Relaxed structures from a DFT study of these cases:
- (benzene)(1,3-cyclohexadiene)ruthenium adsorbed on a full inhibitor layer of bis(dimethylamino)dimethylsilane (bound by SiMe2(NMe2)2 → SiC6H17N2* + ½ H2; 1.9 per nm²) on bare Ru(0001)
- the reaction Ru(C6H6)(chd) → C12H13Ru* + H* (by C-H scission; Ru(C6H6)(chd) = (benzene)(1,3-cyclohexadiene)ruthenium) at a full inhibitor layer of bis(dimethylamino)dimethylsilane (bound by SiMe2(NMe2)2 → SiC6H17N2* + ½ H2; 1.9 per nm²) on bare Ru(0001)
- the reaction Ru(C6H6)(chd) → Ru(chd)* + C6H6* (Ru(C6H6)(chd) = (benzene)(1,3-cyclohexadiene)ruthenium) at a full inhibitor layer of bis(dimethylamino)dimethylsilane (bound by SiMe2(NMe2)2 → SiC6H17N2* + ½ H2; 1.9 per nm²) on bare Ru(0001)
- the reaction [C6H17N2Si]* + Ru(C6H6)(chd) → [C6H17N2Si]Ru(C6H6)* + chd (Ru(C6H6)(chd) = (benzene)(1,3-cyclohexadiene)ruthenium) at a full inhibitor layer of bis(dimethylamino)dimethylsilane (bound by SiMe2(NMe2)2 → SiC6H17N2* + ½ H2; 1.9 per nm²) on bare Ru(0001)
- (benzene)(1,3-cyclohexadiene)ruthenium adsorbed on a full inhibitor layer of bis(dimethylamino)dimethylsilane (bound by SiMe2(NMe2)2 → SiC6H17N2* + ½ H2; 1.9 per nm²), less one molecule per cell, on bare Ru(0001)
- the reaction Ru(C6H6)(chd) → C12H13Ru* + H* (by C-H scission; Ru(C6H6)(chd) = (benzene)(1,3-cyclohexadiene)ruthenium) at a full inhibitor layer of bis(dimethylamino)dimethylsilane (bound by SiMe2(NMe2)2 → SiC6H17N2* + ½ H2; 1.9 per nm²), less one molecule per cell, on bare Ru(0001)

They can include metastable forms and reference structures, such as a clean host or a free molecule. Learned potentials proposed many of the starting structures, and made any amorphous part.

A slab (C24H57N6Ru101Si3), relaxed in r2SCAN+rVV10 with the first 50 atoms held:
191
Lattice="13.485 0 0 -6.7425 11.6784 0 0 0 30" pbc="T T F"
Ru 0 1.557 6
Ru 2.697 1.557 6
Ru 5.394 1.557 6
Ru 8.091 1.557 6
Ru 10.788 1.557 6
Ru -1.349 3.893 6
Ru 1.348 3.893 6
Ru 4.045 3.893 6
Ru 6.742 3.893 6
Ru 9.439 3.893 6
Ru -2.697 6.229 6
Ru 0 6.229 6
Ru 2.697 6.229 6
Ru 5.394 6.229 6
Ru 8.091 6.229 6
Ru -4.046 8.564 6
Ru -1.349 8.564 6
Ru 1.348 8.564 6
Ru 4.045 8.564 6
Ru 6.742 8.564 6
Ru -5.394 10.9 6
Ru -2.697 10.9 6
Ru 0 10.9 6
Ru 2.697 10.9 6
Ru 5.394 10.9 6
Ru 1.348 0.779 8.126
Ru 4.045 0.779 8.126
Ru 6.742 0.779 8.126
Ru 9.439 0.779 8.126
Ru 12.136 0.779 8.126
Ru 0 3.114 8.126
Ru 2.697 3.114 8.126
Ru 5.394 3.114 8.126
Ru 8.091 3.114 8.126
Ru 10.788 3.114 8.126
Ru -1.349 5.45 8.126
Ru 1.348 5.45 8.126
Ru 4.045 5.45 8.126
Ru 6.742 5.45 8.126
Ru 9.439 5.45 8.126
Ru -2.697 7.786 8.126
Ru 0 7.786 8.126
Ru 2.697 7.786 8.126
Ru 5.394 7.786 8.126
Ru 8.091 7.786 8.126
Ru -4.046 10.121 8.126
Ru -1.349 10.121 8.126
Ru 1.348 10.121 8.126
Ru 4.045 10.121 8.126
Ru 6.742 10.121 8.126
Ru 2.692 1.556 10.246
Ru 5.395 1.561 10.25
Ru 8.088 1.554 10.238
Ru 2.705 6.222 10.248
Ru -1.35 8.584 10.216
Ru 6.744 8.568 10.249
Ru -5.399 10.906 10.239
Ru -0.016 10.897 10.25
Ru 2.699 10.901 10.243
Ru 5.392 10.903 10.246
Ru -0.01 1.559 10.269
Ru 10.8 1.559 10.253
Ru -1.344 3.881 10.254
Ru 1.347 3.888 10.254
Ru 4.059 3.89 10.262
Ru 6.729 3.903 10.275
Ru 9.444 3.891 10.257
Ru -2.701 6.227 10.257
Ru 0.001 6.232 10.255
Ru 5.401 6.219 10.253
Ru 8.086 6.225 10.253
Ru -4.046 8.563 10.254
Ru 1.347 8.558 10.258
Ru 4.042 8.565 10.255
Ru -2.682 10.902 10.254
Ru 6.743 0.73 12.283
Ru 1.389 0.769 12.279
Ru 4.043 0.762 12.29
Ru 9.399 0.765 12.266
Ru 2.693 3.081 12.273
Ru 8.101 3.107 12.267
Ru -1.357 5.444 12.277
Ru 1.353 5.476 12.273
Ru 4.02 5.453 12.347
Ru 9.44 5.469 12.285
Ru -2.704 7.789 12.326
Ru -0.002 7.787 12.322
Ru 2.686 7.795 12.292
Ru 5.382 7.825 12.277
Ru 8.115 7.819 12.278
Ru -4.089 10.144 12.288
Ru 1.382 10.135 12.293
Ru 4.025 10.084 12.285
Ru 6.759 10.1 12.283
Ru 12.126 0.737 12.374
Ru 0.027 3.122 12.389
Ru 5.404 3.082 12.385
Ru 10.746 3.125 12.357
Ru 6.774 5.496 12.392
Ru -1.347 10.113 12.418
C -1.39 8.688 14.047
H -2.322 7.97 14.138
H -0.497 7.938 14.168
H 7.714 3.007 14.517
C 10.515 3.144 14.505
C 3.828 5.453 14.492
H 5.443 7.516 14.508
H -1.121 5.087 14.594
H -3.351 10.759 14.584
N 12.05 0.611 14.655
N 5.608 3.047 14.67
N -0.049 3.248 14.68
N 6.725 5.802 14.694
H 7.179 7.865 14.707
H 4.041 10.602 14.731
H 0.629 0.136 14.777
H 9.921 0.467 14.764
H 6.953 1.435 14.771
H 9.621 2.615 14.847
H 2.958 4.872 14.798
H 0.637 5.252 14.761
H 4.725 1.154 14.875
H 10.445 4.17 14.884
H 8.761 6.256 14.939
H 3.646 6.471 14.855
H 1.315 9.064 14.905
H 6.282 10.443 14.852
H 0.934 10.801 14.892
H 1.449 1.791 15.04
H 3.601 2.5 15.042
H 1.989 3.455 15.002
C 6.365 7.201 15.021
C 6.911 2.494 15.055
C -0.23 4.659 15.076
C 4.072 11.627 15.127
Si 11.983 2.328 15.18
H 8.373 4.566 15.247
Si 5.353 4.755 15.194
C 6.42 11.481 15.185
C 4.6 2.162 15.29
C 1.187 2.802 15.337
C 8.017 5.579 15.378
C 1.159 9.937 15.539
H -4.686 10.075 15.537
C -3.74 10.635 15.602
H -1.987 6.632 15.915
Si -1.461 9 15.904
H -3.97 11.641 15.987
H 7.096 2.581 16.138
H 6.209 7.33 16.104
H 2.085 10.134 16.085
H -0.332 4.763 16.165
H 4.049 11.576 16.227
H 6.449 11.498 16.285
H 4.725 2.115 16.381
H 1.113 2.872 16.433
N -2.777 9.968 16.442
H 7.93 5.797 16.452
N 0.078 9.696 16.512
C -1.755 7.323 16.733
H 3.314 7.814 16.691
H 6.413 0.092 16.76
H 2.273 5.532 16.831
C 12.003 2.295 17.07
C 5.384 4.714 17.081
H -1.013 6.716 17.339
H 11.067 1.867 17.437
H -2.635 7.38 17.377
C -0.042 10.899 17.361
H -0.662 1.733 17.524
H -1.438 3.316 17.459
H 4.499 4.2 17.465
H 6.264 4.227 17.51
H 5.342 5.731 17.482
C 2.633 7.565 17.498
C 2.04 6.288 17.57
Ru 0.453 7.873 17.59
C -3.227 9.89 17.818
H 0.927 11.096 17.827
H -4.196 9.374 17.899
H -0.779 10.748 18.144
H -3.355 10.897 18.239
H -2.505 9.358 18.442
H 2.703 9.546 18.379
C 2.288 8.547 18.476
H 0.593 5.07 18.629
C 1.111 6.024 18.612
C 0.801 6.993 19.608
C 1.415 8.263 19.566
H 1.213 9.01 20.323
H 0.088 6.752 20.387

A slab (C24H48N4Ru101Si2), relaxed in r2SCAN+rVV10 with the first 50 atoms held:
179
Lattice="13.485 0 0 -6.7425 11.6784 0 0 0 27.5" pbc="T T F"
Ru 0 1.557 6
Ru 2.697 1.557 6
Ru 5.394 1.557 6
Ru 8.091 1.557 6
Ru 10.788 1.557 6
Ru -1.349 3.893 6
Ru 1.348 3.893 6
Ru 4.045 3.893 6
Ru 6.742 3.893 6
Ru 9.439 3.893 6
Ru -2.697 6.229 6
Ru 0 6.229 6
Ru 2.697 6.229 6
Ru 5.394 6.229 6
Ru 8.091 6.229 6
Ru -4.046 8.564 6
Ru -1.349 8.564 6
Ru 1.348 8.564 6
Ru 4.045 8.564 6
Ru 6.742 8.564 6
Ru -5.394 10.9 6
Ru -2.697 10.9 6
Ru 0 10.9 6
Ru 2.697 10.9 6
Ru 5.394 10.9 6
Ru 1.348 0.779 8.126
Ru 4.045 0.779 8.126
Ru 6.742 0.779 8.126
Ru 9.439 0.779 8.126
Ru 12.136 0.779 8.126
Ru 0 3.114 8.126
Ru 2.697 3.114 8.126
Ru 5.394 3.114 8.126
Ru 8.091 3.114 8.126
Ru 10.788 3.114 8.126
Ru -1.349 5.45 8.126
Ru 1.348 5.45 8.126
Ru 4.045 5.45 8.126
Ru 6.742 5.45 8.126
Ru 9.439 5.45 8.126
Ru -2.697 7.786 8.126
Ru 0 7.786 8.126
Ru 2.697 7.786 8.126
Ru 5.394 7.786 8.126
Ru 8.091 7.786 8.126
Ru -4.046 10.121 8.126
Ru -1.349 10.121 8.126
Ru 1.348 10.121 8.126
Ru 4.045 10.121 8.126
Ru 6.742 10.121 8.126
Ru 8.089 1.548 10.232
Ru 5.397 1.56 10.246
Ru -0.006 6.222 10.229
Ru 2.705 6.225 10.246
Ru 5.411 6.226 10.228
Ru -4.036 8.565 10.241
Ru -1.346 8.57 10.24
Ru 4.044 8.568 10.245
Ru -5.399 10.905 10.226
Ru -2.712 10.912 10.228
Ru 2.693 10.896 10.242
Ru -0.007 1.566 10.275
Ru 2.689 1.565 10.258
Ru 10.796 1.556 10.254
Ru -1.339 3.868 10.263
Ru 1.343 3.883 10.258
Ru 4.066 3.893 10.253
Ru 6.732 3.906 10.279
Ru 9.45 3.892 10.261
Ru 8.086 6.223 10.277
Ru -2.692 6.251 10.269
Ru 1.335 8.558 10.258
Ru 6.742 8.568 10.255
Ru -0.005 10.893 10.255
Ru 5.387 10.906 10.253
Ru 1.384 0.767 12.277
Ru 4.031 0.765 12.279
Ru 6.767 0.758 12.269
Ru 9.402 0.762 12.264
Ru 2.725 3.115 12.302
Ru 8.1 3.111 12.274
Ru 10.749 3.103 12.342
Ru -1.341 5.442 12.278
Ru 4.02 5.436 12.293
Ru 9.441 5.416 12.282
Ru 1.331 5.494 12.257
Ru 0.068 7.719 12.316
Ru 2.697 7.774 12.278
Ru 5.392 7.809 12.279
Ru 8.085 7.796 12.315
Ru 4.061 10.091 12.27
Ru 6.721 10.114 12.269
Ru -1.365 10.201 12.303
Ru 12.13 0.735 12.379
Ru 0.027 3.111 12.408
Ru 5.426 3.051 12.371
Ru 6.733 5.482 12.398
Ru 1.324 10.083 12.418
Ru -4.03 10.159 12.351
Ru -2.665 7.737 12.454
H 2.025 10.314 14.133
C 3.454 4.816 14.244
H 8.386 7.853 14.205
C -4.027 8.229 14.155
H 2.978 3.802 14.289
Ru -0.691 9.155 14.431
C 10.429 3.046 14.473
H 7.668 3.341 14.537
H 4.731 7.166 14.548
C -3.029 7.26 14.546
C -3.866 9.643 14.475
H -1.27 5.01 14.633
H -3.352 6.221 14.639
H 2.741 7.975 14.6
N 12.091 0.588 14.663
H 9.568 2.429 14.748
N 5.609 2.919 14.664
H 4.214 10.489 14.734
H 0.707 0.31 14.751
H 5.094 0.893 14.773
H 7.267 1.632 14.756
N -0.11 3.238 14.788
H 2.754 5.492 14.752
N 6.292 5.751 14.847
H 6.337 7.868 14.811
C 1.354 9.656 14.794
H -4.776 10.162 14.779
H 6.482 10.511 14.799
H 9.989 0.296 14.861
H 10.253 4.036 14.913
H 0.46 5.281 14.87
H 1.627 2.047 14.992
H 3.735 1.987 15.04
C 6.996 2.649 15.057
C 5.662 7.064 15.121
C 4.793 1.835 15.246
Si 11.911 2.291 15.196
Si 5.02 4.53 15.15
C -0.38 4.644 15.161
C 4.184 11.502 15.163
C 6.536 11.55 15.156
C 2.055 8.475 15.294
C -2.71 9.983 15.304
H 8.197 4.938 15.352
C -1.965 7.687 15.448
H 0.327 11.411 15.483
C 1.071 2.789 15.566
C 7.49 5.678 15.713
H 7.994 6.644 15.704
C 0.501 10.362 15.716
H -2.666 11 15.675
H 1.722 3.64 15.751
H -1.396 6.914 15.953
C -2.033 8.98 16.043
H 7.147 2.753 16.144
H -0.545 4.753 16.244
H 5.434 7.197 16.189
H 4.954 1.76 16.331
H 4.214 11.408 16.258
H 6.575 11.537 16.255
H 0.79 2.371 16.539
C 1.92 8.001 16.544
H 7.228 5.456 16.755
H 2.464 7.108 16.842
C 4.734 4.478 17.015
H -1.58 9.194 16.999
C 11.786 2.226 17.083
H 3.851 3.87 17.227
C 0.697 10.095 17.195
H 10.767 1.931 17.349
H 4.533 5.478 17.41
H -1.538 3.215 17.52
C 0.989 8.629 17.533
H 1.558 10.698 17.522
H 12.466 1.533 17.583
H 5.565 4.059 17.589
H 0.054 8.052 17.567
H -0.154 10.459 17.781
H 1.408 8.559 18.542

A slab (C24H48N4Ru101Si2), relaxed in r2SCAN+rVV10 with the first 50 atoms held:
179
Lattice="13.485 0 0 -6.7425 11.6784 0 0 0 27.5" pbc="T T F"
Ru 0 1.557 6
Ru 2.697 1.557 6
Ru 5.394 1.557 6
Ru 8.091 1.557 6
Ru 10.788 1.557 6
Ru -1.349 3.893 6
Ru 1.348 3.893 6
Ru 4.045 3.893 6
Ru 6.742 3.893 6
Ru 9.439 3.893 6
Ru -2.697 6.229 6
Ru 0 6.229 6
Ru 2.697 6.229 6
Ru 5.394 6.229 6
Ru 8.091 6.229 6
Ru -4.046 8.564 6
Ru -1.349 8.564 6
Ru 1.348 8.564 6
Ru 4.045 8.564 6
Ru 6.742 8.564 6
Ru -5.394 10.9 6
Ru -2.697 10.9 6
Ru 0 10.9 6
Ru 2.697 10.9 6
Ru 5.394 10.9 6
Ru 1.348 0.779 8.126
Ru 4.045 0.779 8.126
Ru 6.742 0.779 8.126
Ru 9.439 0.779 8.126
Ru 12.136 0.779 8.126
Ru 0 3.114 8.126
Ru 2.697 3.114 8.126
Ru 5.394 3.114 8.126
Ru 8.091 3.114 8.126
Ru 10.788 3.114 8.126
Ru -1.349 5.45 8.126
Ru 1.348 5.45 8.126
Ru 4.045 5.45 8.126
Ru 6.742 5.45 8.126
Ru 9.439 5.45 8.126
Ru -2.697 7.786 8.126
Ru 0 7.786 8.126
Ru 2.697 7.786 8.126
Ru 5.394 7.786 8.126
Ru 8.091 7.786 8.126
Ru -4.046 10.121 8.126
Ru -1.349 10.121 8.126
Ru 1.348 10.121 8.126
Ru 4.045 10.121 8.126
Ru 6.742 10.121 8.126
Ru 5.393 1.557 10.248
Ru 8.089 1.55 10.232
Ru 10.795 1.552 10.248
Ru -0.008 6.221 10.222
Ru 2.705 6.228 10.248
Ru 5.406 6.228 10.223
Ru 4.044 8.569 10.245
Ru 6.741 8.57 10.248
Ru -5.389 10.904 10.242
Ru -2.716 10.909 10.212
Ru -0.004 10.892 10.249
Ru 2.701 10.893 10.239
Ru -0.006 1.567 10.281
Ru 2.686 1.561 10.255
Ru -1.339 3.871 10.261
Ru 1.343 3.887 10.256
Ru 4.067 3.895 10.251
Ru 6.732 3.898 10.276
Ru 9.452 3.887 10.255
Ru 8.083 6.215 10.274
Ru -2.695 6.253 10.267
Ru -4.035 8.567 10.253
Ru -1.364 8.567 10.258
Ru 1.332 8.559 10.262
Ru 5.392 10.907 10.263
Ru 1.367 0.791 12.286
Ru 4.029 0.758 12.275
Ru 6.768 0.76 12.266
Ru 9.399 0.764 12.258
Ru 2.723 3.12 12.298
Ru 8.106 3.118 12.271
Ru 10.752 3.115 12.331
Ru 4.023 5.436 12.294
Ru 9.436 5.406 12.272
Ru -1.342 5.462 12.273
Ru 1.328 5.499 12.255
Ru 0.069 7.705 12.317
Ru 2.693 7.785 12.291
Ru 5.395 7.808 12.274
Ru 8.065 7.756 12.283
Ru 4.06 10.089 12.27
Ru 6.725 10.129 12.273
Ru -1.352 10.225 12.305
Ru 12.115 0.754 12.386
Ru 5.424 3.041 12.371
Ru 0.024 3.129 12.411
Ru 6.723 5.461 12.383
Ru 1.351 10.102 12.381
Ru -2.699 7.748 12.519
Ru -4.059 10.188 12.487
C 3.45 4.795 14.233
H 8.425 7.244 14.2
C -4.243 8.006 14.21
H 2.932 3.799 14.272
Ru -0.654 9.152 14.319
H 1.848 10.446 14.298
C -4.658 9.392 14.383
C 10.442 3.261 14.451
H 4.756 7.099 14.645
H 2.983 8.282 14.588
H 9.824 0.576 14.724
N 11.954 0.707 14.682
N 5.55 2.836 14.67
H 7.621 3.195 14.653
H -1.112 5.152 14.663
H 2.77 5.494 14.735
H 7.792 9.569 14.653
C -3.647 10.343 14.724
H 3.949 10.705 14.743
H 4.969 0.82 14.754
H 7.164 1.493 14.772
H 9.534 2.754 14.789
N -0.097 3.283 14.795
H 10.381 4.292 14.821
C -3.003 7.531 14.754
H 0.52 0.199 14.855
H 0.628 5.273 14.896
N 6.298 5.66 14.876
H 6.374 7.778 14.852
C 1.324 9.665 14.908
H 1.523 1.939 14.978
H 3.633 1.963 14.954
H -2.919 6.473 14.984
H 6.117 10.539 14.982
H -3.973 11.332 15.03
C 10.702 0.055 15.125
C 6.91 2.505 15.109
C 4.674 1.775 15.209
Si 11.87 2.426 15.195
Si 4.999 4.463 15.153
C -0.258 4.703 15.184
H 8.288 4.965 15.171
C 5.703 6.981 15.184
C 2.159 8.522 15.27
C 6.298 11.581 15.266
C -2.458 9.847 15.421
C 1.047 2.73 15.558
C -2.224 8.448 15.56
H 1.778 3.517 15.733
C 7.512 5.501 15.717
H 0.143 11.211 15.845
C 0.372 10.146 15.874
H 7.906 6.483 15.977
H 10.634 0.016 16.221
H 7.008 2.55 16.206
H -2.087 10.503 16.2
H 4.782 1.693 16.301
H -0.409 4.815 16.269
H 5.517 7.108 16.26
C 1.989 7.813 16.397
H 6.313 11.645 16.363
H 0.743 2.343 16.537
H -1.746 8.064 16.457
H 2.648 6.977 16.617
H 7.305 4.977 16.656
C 4.697 4.405 17.017
C 11.715 2.398 17.082
H 0.024 7.424 17.094
H 3.796 3.821 17.221
H 10.684 2.141 17.339
C 0.86 8.097 17.337
C 0.399 9.561 17.272
H 4.525 5.406 17.42
H -1.589 3.394 17.495
H 12.367 1.701 17.612
H 5.511 3.957 17.593
H -0.581 9.663 17.753
H 1.092 10.162 17.878
H 1.143 7.848 18.364

A slab (C12H34N4Ru100Si2), relaxed in r2SCAN+rVV10 with the first 50 atoms held:
152
Lattice="13.485 0 0 -6.7425 11.6784 0 0 0 25" pbc="T T F"
Ru 0 1.557 6
Ru 2.697 1.557 6
Ru 5.394 1.557 6
Ru 8.091 1.557 6
Ru 10.788 1.557 6
Ru -1.349 3.893 6
Ru 1.348 3.893 6
Ru 4.045 3.893 6
Ru 6.742 3.893 6
Ru 9.439 3.893 6
Ru -2.697 6.229 6
Ru 0 6.229 6
Ru 2.697 6.229 6
Ru 5.394 6.229 6
Ru 8.091 6.229 6
Ru -4.046 8.564 6
Ru -1.349 8.564 6
Ru 1.348 8.564 6
Ru 4.045 8.564 6
Ru 6.742 8.564 6
Ru -5.394 10.9 6
Ru -2.697 10.9 6
Ru 0 10.9 6
Ru 2.697 10.9 6
Ru 5.394 10.9 6
Ru 1.348 0.779 8.126
Ru 4.045 0.779 8.126
Ru 6.742 0.779 8.126
Ru 9.439 0.779 8.126
Ru 12.136 0.779 8.126
Ru 0 3.114 8.126
Ru 2.697 3.114 8.126
Ru 5.394 3.114 8.126
Ru 8.091 3.114 8.126
Ru 10.788 3.114 8.126
Ru -1.349 5.45 8.126
Ru 1.348 5.45 8.126
Ru 4.045 5.45 8.126
Ru 6.742 5.45 8.126
Ru 9.439 5.45 8.126
Ru -2.697 7.786 8.126
Ru 0 7.786 8.126
Ru 2.697 7.786 8.126
Ru 5.394 7.786 8.126
Ru 8.091 7.786 8.126
Ru -4.046 10.121 8.126
Ru -1.349 10.121 8.126
Ru 1.348 10.121 8.126
Ru 4.045 10.121 8.126
Ru 6.742 10.121 8.126
Ru 2.69 1.556 10.248
Ru 8.086 1.556 10.238
Ru -4.043 8.566 10.249
Ru -1.348 8.57 10.24
Ru 1.347 8.564 10.249
Ru 6.747 8.568 10.246
Ru -5.395 10.904 10.24
Ru 2.695 10.899 10.246
Ru 5.394 10.904 10.246
Ru -0.01 1.561 10.273
Ru 5.395 1.561 10.251
Ru 10.801 1.559 10.252
Ru -1.342 3.885 10.254
Ru 1.344 3.887 10.258
Ru 4.056 3.89 10.26
Ru 6.73 3.901 10.276
Ru 9.445 3.893 10.251
Ru -2.697 6.228 10.256
Ru -0.004 6.231 10.254
Ru 2.702 6.224 10.255
Ru 5.4 6.22 10.251
Ru 8.088 6.228 10.258
Ru 4.041 8.567 10.255
Ru -2.694 10.902 10.252
Ru -0.004 10.898 10.252
Ru 6.755 0.735 12.286
Ru 1.388 0.766 12.287
Ru 4.032 0.751 12.294
Ru 9.401 0.757 12.267
Ru 2.683 3.089 12.276
Ru 8.102 3.115 12.27
Ru 10.742 3.115 12.346
Ru -1.362 5.488 12.291
Ru 1.339 5.484 12.278
Ru 4.013 5.46 12.34
Ru 9.449 5.478 12.289
Ru -2.691 7.792 12.304
Ru -0.001 7.791 12.299
Ru 2.662 7.803 12.296
Ru 5.386 7.822 12.277
Ru 8.138 7.823 12.282
Ru -4.048 10.13 12.302
Ru -1.351 10.118 12.303
Ru 1.343 10.119 12.306
Ru 4.025 10.088 12.286
Ru 6.761 10.101 12.282
Ru 12.128 0.731 12.38
Ru 0.013 3.128 12.407
Ru 5.399 3.084 12.38
Ru 6.766 5.491 12.385
C 10.429 3.032 14.476
C 3.798 5.496 14.482
H 5.491 7.531 14.498
N 12.069 0.56 14.642
H 7.614 2.81 14.621
N 5.51 3.031 14.646
H -1.318 5.06 14.619
N -0.152 3.267 14.717
N 6.708 5.765 14.66
H 7.246 7.808 14.683
H 4.135 10.49 14.693
H 0.68 0.194 14.789
H 9.947 0.313 14.779
H 4.474 1.204 14.827
H 6.708 1.311 14.83
H 9.551 2.45 14.772
H 2.909 4.952 14.805
H 0.428 5.296 14.814
H 6.404 10.443 14.807
H 3.45 2.639 14.861
H 10.304 4.038 14.887
H 8.764 6.122 14.918
H 3.664 6.518 14.854
C 6.408 7.176 14.997
H 1.428 1.907 15.097
C 6.742 2.372 15.109
C -0.419 4.67 15.113
C 4.126 11.507 15.113
C 4.396 2.233 15.201
Si 11.916 2.271 15.18
H 1.84 3.615 15.194
H 8.287 4.446 15.192
Si 5.31 4.751 15.166
C 6.48 11.479 15.166
C 7.987 5.474 15.342
C 1.075 2.879 15.43
H 6.265 7.305 16.08
H 6.859 2.445 16.2
H -0.55 4.763 16.201
H 4.123 11.423 16.209
H 4.428 2.21 16.299
H 6.485 11.466 16.265
H 7.908 5.676 16.418
H 0.927 2.879 16.519
C 11.882 2.21 17.066
C 5.343 4.719 17.052
H 10.924 1.801 17.394
H 4.425 4.264 17.431
H 5.366 5.739 17.442
H -0.814 1.61 17.525
H -1.535 3.217 17.485
H 6.187 4.181 17.49

A slab (C24H48N4Ru101Si2), relaxed in r2SCAN+rVV10 with the first 50 atoms held:
179
Lattice="13.485 0 0 -6.7425 11.6784 0 0 0 27.5" pbc="T T F"
Ru 0 1.557 6
Ru 2.697 1.557 6
Ru 5.394 1.557 6
Ru 8.091 1.557 6
Ru 10.788 1.557 6
Ru -1.349 3.893 6
Ru 1.348 3.893 6
Ru 4.045 3.893 6
Ru 6.742 3.893 6
Ru 9.439 3.893 6
Ru -2.697 6.229 6
Ru 0 6.229 6
Ru 2.697 6.229 6
Ru 5.394 6.229 6
Ru 8.091 6.229 6
Ru -4.046 8.564 6
Ru -1.349 8.564 6
Ru 1.348 8.564 6
Ru 4.045 8.564 6
Ru 6.742 8.564 6
Ru -5.394 10.9 6
Ru -2.697 10.9 6
Ru 0 10.9 6
Ru 2.697 10.9 6
Ru 5.394 10.9 6
Ru 1.348 0.779 8.126
Ru 4.045 0.779 8.126
Ru 6.742 0.779 8.126
Ru 9.439 0.779 8.126
Ru 12.136 0.779 8.126
Ru 0 3.114 8.126
Ru 2.697 3.114 8.126
Ru 5.394 3.114 8.126
Ru 8.091 3.114 8.126
Ru 10.788 3.114 8.126
Ru -1.349 5.45 8.126
Ru 1.348 5.45 8.126
Ru 4.045 5.45 8.126
Ru 6.742 5.45 8.126
Ru 9.439 5.45 8.126
Ru -2.697 7.786 8.126
Ru 0 7.786 8.126
Ru 2.697 7.786 8.126
Ru 5.394 7.786 8.126
Ru 8.091 7.786 8.126
Ru -4.046 10.121 8.126
Ru -1.349 10.121 8.126
Ru 1.348 10.121 8.126
Ru 4.045 10.121 8.126
Ru 6.742 10.121 8.126
Ru 8.088 1.548 10.233
Ru 5.391 1.563 10.24
Ru 10.804 1.559 10.248
Ru -0.003 6.216 10.221
Ru 5.411 6.227 10.226
Ru -4.035 8.567 10.244
Ru -1.344 8.569 10.242
Ru -5.398 10.9 10.232
Ru -2.716 10.913 10.221
Ru -0.002 10.9 10.237
Ru 2.687 10.89 10.239
Ru -0.006 1.563 10.274
Ru 2.69 1.565 10.255
Ru -1.339 3.867 10.261
Ru 1.344 3.882 10.259
Ru 4.067 3.894 10.255
Ru 6.732 3.908 10.278
Ru 9.451 3.894 10.258
Ru -2.691 6.249 10.266
Ru 2.707 6.225 10.253
Ru 8.087 6.224 10.278
Ru 1.333 8.569 10.253
Ru 4.045 8.57 10.252
Ru 6.743 8.567 10.256
Ru 5.39 10.904 10.255
Ru 1.384 0.765 12.277
Ru 4.033 0.758 12.276
Ru 6.755 0.773 12.275
Ru 9.417 0.769 12.267
Ru 2.728 3.116 12.305
Ru 8.103 3.125 12.271
Ru 10.746 3.099 12.338
Ru -1.343 5.441 12.275
Ru 4.023 5.43 12.296
Ru 9.442 5.416 12.281
Ru 1.328 5.487 12.253
Ru 0.063 7.697 12.302
Ru 2.698 7.779 12.29
Ru 5.4 7.804 12.277
Ru 8.087 7.798 12.318
Ru 4.061 10.089 12.276
Ru 6.723 10.109 12.272
Ru -1.364 10.209 12.291
Ru 12.138 0.73 12.374
Ru 5.432 3.048 12.369
Ru 0.023 3.106 12.408
Ru 6.729 5.482 12.399
Ru -2.674 7.733 12.447
Ru -4.018 10.156 12.356
Ru 1.359 10.048 12.556
H 8.095 0.043 13.349
C 3.442 4.779 14.23
H 8.4 7.877 14.221
C -4.013 8.244 14.179
H 2.995 3.748 14.276
H 2.73 7.782 14.38
Ru -0.674 9.112 14.371
C 10.407 2.996 14.464
H 7.675 3.355 14.538
C -3.835 9.65 14.511
N 12.083 0.55 14.65
H -1.318 4.97 14.625
H 4.695 7.145 14.571
C -3.015 7.271 14.554
C 1.379 9.531 14.552
H 9.555 2.358 14.72
N 5.618 2.917 14.667
H 2.722 5.432 14.738
H -3.344 6.235 14.653
H -4.739 10.213 14.742
H 4.219 10.433 14.685
H 9.978 0.216 14.846
H 0.702 0.304 14.755
H 5.151 0.881 14.797
H 7.287 1.653 14.828
N -0.135 3.215 14.788
N 6.281 5.751 14.834
H 6.3 7.868 14.767
H 6.502 10.488 14.777
H 10.21 3.976 14.915
H 0.408 5.263 14.875
H 3.759 1.944 15.018
H 1.606 2.031 15.017
C 7.007 2.677 15.081
Si 5.013 4.523 15.141
C 5.644 7.061 15.111
C 2.104 8.375 15.072
C 4.184 11.438 15.134
C 6.535 11.525 15.146
C 4.817 1.822 15.249
Si 11.892 2.249 15.19
C -0.427 4.617 15.16
H 8.206 4.973 15.316
H 0.472 11.352 15.287
C -1.931 7.691 15.441
C -2.699 9.985 15.351
C 0.678 10.313 15.535
C 1.049 2.786 15.572
H 1.701 3.642 15.732
C 7.484 5.689 15.695
H 7.964 6.666 15.705
H -2.646 11.002 15.72
H -1.36 6.912 15.934
C -1.972 8.986 16.04
H 7.147 2.83 16.162
H -0.601 4.723 16.241
H 5.452 7.205 16.184
H 4.224 11.319 16.226
H 6.562 11.499 16.245
H 4.957 1.768 16.338
C 2.099 7.971 16.357
H 0.77 2.395 16.556
H 7.231 5.439 16.733
H 2.672 7.095 16.652
C 4.733 4.476 17.007
H -1.468 9.204 16.971
C 0.959 10.097 17.007
C 11.763 2.173 17.075
H 3.85 3.87 17.225
H 10.753 1.844 17.334
H 1.85 10.691 17.264
H 4.538 5.475 17.406
C 1.233 8.639 17.376
H -1.594 3.163 17.519
H 0.284 8.086 17.45
H 12.462 1.497 17.574
H 5.567 4.055 17.575
H 0.148 10.501 17.625
H 1.686 8.577 18.37
